Relaxed structures: Im-3m Na(100) on I4/mmm TiGa3(001)

4 cells of Na(100) on 5 of TiGa3(001), with [010] along [120]; the film is strained by +0.2% and +0.2% in the plane and +0.2% along its normal. The learned potential PET-MAD placed the film on the substrate, for up to three pairs of terminations. DFT then relaxed up to 6 Å on each side of the interface, with the rest of the substrate held and the rest of the film rigid, and the same atoms of each slab alone.

The interface (Ga45Na24Ti15), relaxed in r2SCAN+rVV10:
84
Lattice="3.7507 7.5015 0 -7.5015 3.7507 0 0 0 38.4" pbc="T T F"
Ga -3.749 1.879 7.422
Ga 0.002 1.879 7.422
Ga -5.626 3.754 7.417
Ga -1.876 3.753 7.417
Ga 1.875 3.753 7.417
Ga -3.749 5.629 7.422
Ga 0.002 5.629 7.422
Ga -1.876 7.504 7.417
Ga 1.875 7.504 7.417
Ga -3.749 9.38 7.422
Ga -1.871 1.872 9.549
Ga -5.622 5.623 9.549
Ga -1.871 5.623 9.549
Ga 1.88 5.623 9.549
Ga -1.871 9.373 9.549
Ti -3.75 3.745 9.662
Ti 0.001 3.745 9.662
Ti -3.75 7.496 9.662
Ti 0.001 7.496 9.662
Ti -3.75 11.247 9.662
Ga -3.748 1.877 11.76
Ga 0.003 1.877 11.76
Ga -5.626 3.752 11.76
Ga -1.875 3.752 11.76
Ga 1.876 3.752 11.76
Ga -3.748 5.627 11.76
Ga 0.003 5.627 11.76
Ga -1.875 7.503 11.76
Ga 1.876 7.503 11.76
Ga -3.748 9.378 11.76
Ti -1.878 1.874 13.934
Ti -5.633 5.621 13.926
Ti -1.877 5.625 13.915
Ti 1.868 5.628 13.93
Ti -1.88 9.376 13.929
Ga -3.757 3.744 14
Ga -0.001 3.745 13.996
Ga -3.76 7.504 13.987
Ga -0.001 7.507 13.999
Ga 3.745 7.499 14.011
Ga -1.877 3.705 16.146
Ga -3.791 5.62 16.122
Ga 0.029 5.627 16.136
Ga -1.886 7.54 16.127
Ga -0.003 1.877 16.173
Ga -5.632 3.73 16.17
Ga 1.865 3.75 16.174
Ga 1.859 7.517 16.173
Ga -3.776 9.371 16.165
Ga -0.007 9.377 16.193
Ga -1.874 5.63 18.148
Ti -3.754 3.733 18.248
Ti -3.759 7.515 18.214
Ti 3.701 7.489 18.205
Ti -0.009 3.735 18.276
Ti 0.002 7.53 18.261
Ga -5.627 5.602 18.538
Ga 1.846 5.619 18.656
Ga -1.919 9.373 18.677
Ga -1.851 1.879 18.795
Na -1.974 5.686 20.912
Na -6.576 3.98 21.017
Na -5.348 7.272 20.995
Na -3.819 2.072 21.058
Na 1.389 6.67 21.578
Na -0.843 2.82 22.365
Na -2.705 8.486 22.84
Na -4.346 4.778 23.418
Na -0.001 0.067 24.846
Na -1.352 5.729 24.844
Na 1.908 3.977 24.867
Na 0.298 9.22 24.889
Na -0.731 2.87 27.221
Na -4.481 4.745 27.221
Na 1.145 6.621 27.221
Na -2.606 8.496 27.221
Na -3.552 1.922 29.302
Na -7.303 3.797 29.302
Na -1.676 5.673 29.302
Na -5.427 7.548 29.302
Na -0.737 2.863 31.412
Na -4.487 4.738 31.412
Na 1.139 6.614 31.412
Na -2.612 8.489 31.412

The strained slab of Im-3m Na(100) alone (Na24), relaxed in r2SCAN+rVV10:
24
Lattice="3.7507 7.5015 0 -7.5015 3.7507 0 0 0 24" pbc="T T F"
Na -3.585 1.93 6.557
Na -7.333 3.808 6.557
Na -1.712 5.68 6.563
Na -5.461 7.558 6.56
Na -0.775 2.864 8.691
Na -4.525 4.742 8.69
Na 1.104 6.621 8.689
Na -2.65 8.497 8.69
Na -3.59 1.929 10.859
Na -7.339 3.804 10.86
Na -1.712 5.681 10.854
Na -5.465 7.556 10.856
Na -0.777 2.867 13.05
Na -4.528 4.742 13.05
Na 1.098 6.618 13.05
Na -2.653 8.493 13.05
Na -3.598 1.919 15.131
Na -7.349 3.794 15.131
Na -1.723 5.67 15.131
Na -5.474 7.545 15.131
Na -0.783 2.86 17.241
Na -4.534 4.736 17.241
Na 1.092 6.611 17.241
Na -2.659 8.486 17.241

The interface (Ga45Na24Ti15), relaxed in r2SCAN+rVV10:
84
Lattice="3.7507 7.5015 0 -7.5015 3.7507 0 0 0 38.4" pbc="T T F"
Ga -3.746 3.735 7.363
Ga 0.005 3.735 7.363
Ga -3.746 7.486 7.363
Ga 0.005 7.486 7.363
Ga -3.746 11.237 7.363
Ti -1.871 1.864 7.68
Ti -5.622 5.615 7.68
Ti -1.871 5.615 7.68
Ti 1.88 5.615 7.68
Ti -1.871 9.365 7.68
Ga 0.003 1.872 9.773
Ga -5.62 3.747 9.772
Ga -1.869 3.747 9.772
Ga -3.748 5.623 9.773
Ga 0.003 5.623 9.773
Ga -5.62 7.498 9.772
Ga -1.869 7.498 9.772
Ga 1.882 7.498 9.772
Ga -3.748 9.374 9.773
Ga 0.003 9.374 9.773
Ga -1.873 1.871 11.905
Ga -5.623 5.622 11.905
Ga -1.873 5.622 11.905
Ga 1.878 5.622 11.905
Ga -1.873 9.373 11.905
Ti -3.75 3.747 12.021
Ti 0.001 3.747 12.021
Ti -3.75 7.498 12.021
Ti 0.001 7.498 12.021
Ti -3.75 11.248 12.021
Ga -0.001 1.874 14.17
Ga -5.625 3.749 14.159
Ga -1.87 3.744 14.168
Ga -3.748 5.628 14.166
Ga -0.003 5.615 14.167
Ga -5.627 7.497 14.18
Ga -1.882 7.5 14.166
Ga 1.874 7.497 14.157
Ga -3.75 9.372 14.17
Ga -0.001 9.374 14.159
Ti -1.872 1.882 16.333
Ti -5.642 5.637 16.332
Ti -1.878 5.622 16.332
Ti 1.886 5.607 16.326
Ti -1.883 9.366 16.332
Ga -3.749 3.75 16.361
Ga -0.008 7.497 16.354
Ga 3.749 7.499 16.374
Ga -0.009 3.743 16.462
Ga -3.748 7.501 16.455
Ga -5.656 3.784 18.398
Ga -3.757 5.581 18.443
Ga 0 5.667 18.437
Ga 1.896 7.463 18.381
Ga -0.005 9.374 18.436
Ga 1.868 3.747 18.593
Ga -1.908 3.754 18.625
Ga -1.852 7.489 18.613
Ga -3.766 9.365 18.628
Ga 0.001 1.877 18.655
Na -2.053 1.329 20.889
Na -1.758 9.835 20.879
Na 0.002 4.308 20.976
Na -3.779 6.97 20.97
Na -6.475 5.312 22.378
Na 2.678 5.888 22.525
Na -2.982 3.983 22.616
Na -0.839 7.249 22.735
Na -1.887 1.047 24.833
Na 0.014 4.521 24.844
Na -3.865 6.645 24.844
Na -1.915 10.215 24.834
Na 0.899 1.855 27.122
Na -2.852 3.73 27.122
Na 2.774 5.606 27.122
Na -0.977 7.481 27.122
Na -0.047 4.657 29.203
Na -3.798 6.533 29.203
Na 1.828 8.408 29.203
Na -1.923 10.284 29.203
Na 0.893 1.848 31.313
Na -2.858 3.723 31.313
Na 2.768 5.598 31.313
Na -0.983 7.474 31.313
